Relaxed point defects in SrBiO3 (P21/c)

Each is one defect in a periodic cell, named by the atoms that it adds and removes. Nearby atoms may have rearranged, and its site needn't be the most stable one. Unless it was free, the lattice is the bulk crystal's, which may come from another functional.

One interstitial K atom (Bi16KO48Sr16), relaxed in r2SCAN with the lattice free:
81
Lattice="-11.9672 0.0308 -0.0035 -5.9562 -6.2022 8.5812 -5.988 6.1689 8.535" pbc="T T T"
O -5.305 0.224 1.943
O -11.392 0.229 2.028
Sr -2.861 -0.327 2.083
Sr -8.922 -0.212 2.176
O -13.773 1.347 3.729
O -7.217 -1.908 3.825
O -13.333 -1.837 3.846
O -7.848 1.121 3.993
Bi -2.979 3.043 4.248
Bi -8.959 -3.045 4.284
Bi -5.941 -0.12 4.319
Bi -12.003 0.018 4.292
Bi -8.916 2.978 4.325
Bi -3.03 -3.109 4.365
O -10.683 1.828 4.714
O -10.125 -1.352 4.777
O -4.621 1.814 4.816
O -4.175 -1.468 5.066
O -8.369 -3.426 6.305
O -14.277 2.873 6.283
Sr -11.816 3.385 6.303
O -14.257 -3.38 6.353
Sr -11.823 -2.793 6.4
O -6.583 -0.351 6.444
Sr -9.027 0.271 6.379
O -8.439 2.797 6.417
Sr -5.962 3.32 6.426
Sr -5.918 -2.883 6.523
O -12.582 -0.277 6.486
Sr -15.034 0.323 6.568
O -10.758 -4.563 7.882
O -10.173 -1.21 8.031
O -10.892 1.789 8.047
O -10.3 4.879 7.964
O -16.181 5.01 8.002
O -16.747 -4.437 8.133
O -16.903 1.773 8.268
O -16.216 -1.058 8.387
Bi -14.894 3.336 8.383
Bi -8.969 -3.166 8.529
Bi -11.898 -0.068 8.507
Bi -6.114 -0.063 8.505
Bi -9.076 3.015 8.527
Bi -14.826 -3.115 8.565
O -7.913 1.029 8.775
O -12.802 -2.041 8.87
O -7.078 -1.937 8.926
O -13.66 1.046 8.941
O -13.647 -4.998 8.997
O -7.689 -5.01 8.961
O -7.137 4.422 8.976
O -13.14 4.44 9.075
Sr -15.629 0.995 10.396
O -11.315 0.154 10.558
O -17.884 0.274 10.622
Sr -17.888 -3.398 10.681
Sr -8.833 -0.391 10.67
Sr -12.096 2.681 10.656
Sr -18.208 2.929 10.715
O -15.627 3.402 10.733
Sr -11.953 -3.602 10.762
O -15.318 -3.204 10.824
O -9.58 -2.905 10.807
K -13.906 -0.99 10.87
O -9.666 3.327 10.902
O -13.881 1.39 12.192
O -19.193 -1.923 12.349
O -19.86 1.294 12.414
O -12.953 -2.304 12.701
Bi -18.049 -0.013 12.848
Bi -11.8 -0.071 12.925
O -16.699 1.888 13.016
O -16.006 -1.433 13.217
O -10.036 -1.307 13.335
O -10.691 1.769 13.413
Sr -15.011 0.212 14.891
O -12.517 -0.291 15.046
Sr -20.991 0.356 14.982
O -18.63 -0.375 15.079
Bi -17.908 -0.051 17.054
Bi -11.947 -0.034 17.107
